Relaxed structures: CaSnO3/BiAlO3 on LSAT(001)

Each layer is strained to the substrate's lattice, and an alloy is one ordered cell. In a superlattice, the layers' middles were held while the interfaces relaxed.

A superlattice of the two layers (Al11Bi11Ca13O72Sn13), relaxed in r2SCAN:
120
Lattice="5.463 0 0 0 5.463 0 0 0 46.7174" pbc="T T T"
O 3.921 1.125 0.27
O 4.333 3.968 0.289
O 0.325 0.137 1.849
Bi 0.046 2.413 1.824
O 2.33 2.753 1.908
Bi 2.918 5.324 1.923
O 3.982 1.244 3.475
O 4.126 4.031 3.464
Al 0.01 5.431 3.741
Al 2.743 2.747 3.76
O 1.307 1.382 4.02
O 1.379 4.098 4.024
Bi 2.669 0.294 5.597
O 3.04 2.592 5.607
Bi 0.114 3.01 5.61
O 5.136 5.328 5.608
O 1.407 1.326 7.217
O 1.325 4.057 7.217
Al 0 0 7.478
Al 2.732 2.732 7.478
O 4.138 1.406 7.738
O 4.056 4.137 7.738
O 0.306 0.132 9.347
Bi 5.373 2.438 9.347
O 2.426 2.863 9.347
Bi 2.821 5.169 9.347
O 4.138 1.406 10.956
O 4.056 4.137 10.956
Al 0 0 11.216
Al 2.732 2.732 11.216
O 1.407 1.326 11.477
O 1.325 4.057 11.477
Bi 2.642 0.294 13.086
O 3.037 2.6 13.086
Bi 0.09 3.025 13.086
O 5.157 5.331 13.086
O 1.414 1.325 14.708
O 1.318 4.055 14.704
Al 2.746 2.732 14.945
Al 5.447 5.457 14.945
O 4.159 1.427 15.189
O 4.042 4.155 15.198
O 0.276 0.139 16.819
Bi 5.39 2.398 16.796
O 2.469 2.881 16.821
Bi 2.784 5.118 16.84
O 4.166 1.501 18.466
O 4.036 4.217 18.512
Al 2.697 2.743 18.712
Al 0.041 5.393 18.691
O 1.352 1.408 18.916
O 1.399 4.149 18.911
Ca 2.748 0.028 20.368
Bi 5.429 2.502 20.38
O 5.094 0.212 20.559
O 3.089 2.598 20.574
O 1.773 4.506 22.221
O 0.988 1.754 22.293
Sn 2.719 2.744 22.606
Sn 0.034 5.435 22.612
O 3.835 1.113 23.022
O 4.397 3.824 22.997
O 0.548 0.177 24.612
Ca 5.392 2.459 24.59
O 2.196 2.927 24.607
Ca 2.81 5.213 24.577
O 3.799 1.079 26.174
O 4.401 3.81 26.17
Sn 0.002 0.003 26.614
Sn 2.735 2.739 26.611
O 1.069 1.66 27.042
O 1.664 4.388 27.056
Ca 2.667 0.273 28.616
O 3.277 2.551 28.618
Ca 0.069 3.003 28.614
O 4.919 5.283 28.618
O 1.062 1.66 30.191
O 1.669 4.392 30.191
Sn 0 0 30.623
Sn 2.732 2.732 30.623
O 3.794 1.071 31.055
O 4.401 3.803 31.055
O 0.539 0.181 32.634
Ca 5.398 2.463 32.634
O 2.193 2.913 32.634
Ca 2.796 5.195 32.634
O 3.794 1.071 34.214
O 4.401 3.803 34.214
Sn 0 0 34.646
Sn 2.732 2.732 34.646
O 1.062 1.66 35.078
O 1.669 4.392 35.078
Ca 2.667 0.268 36.658
O 3.27 2.55 36.658
Ca 0.065 3 36.658
O 4.924 5.282 36.658
O 1.061 1.662 38.238
O 1.667 4.396 38.239
Sn 5.462 0.003 38.676
Sn 2.73 2.735 38.663
O 3.793 1.078 39.106
O 4.395 3.808 39.109
O 0.532 0.186 40.694
Ca 5.387 2.466 40.691
O 2.182 2.918 40.67
Ca 2.791 5.202 40.682
O 3.785 1.071 42.267
O 4.396 3.807 42.284
Sn 5.46 0.009 42.724
Sn 2.713 2.731 42.661
O 1.048 1.682 43.131
O 1.677 4.402 43.124
Ca 2.701 0.224 44.723
O 3.242 2.555 44.662
Ca 0.051 3.015 44.727
O 4.979 5.325 44.744
O 1.537 4.399 46.306
O 1.011 1.621 46.403
Sn 2.719 2.771 46.599
Al 0.009 5.457 46.58
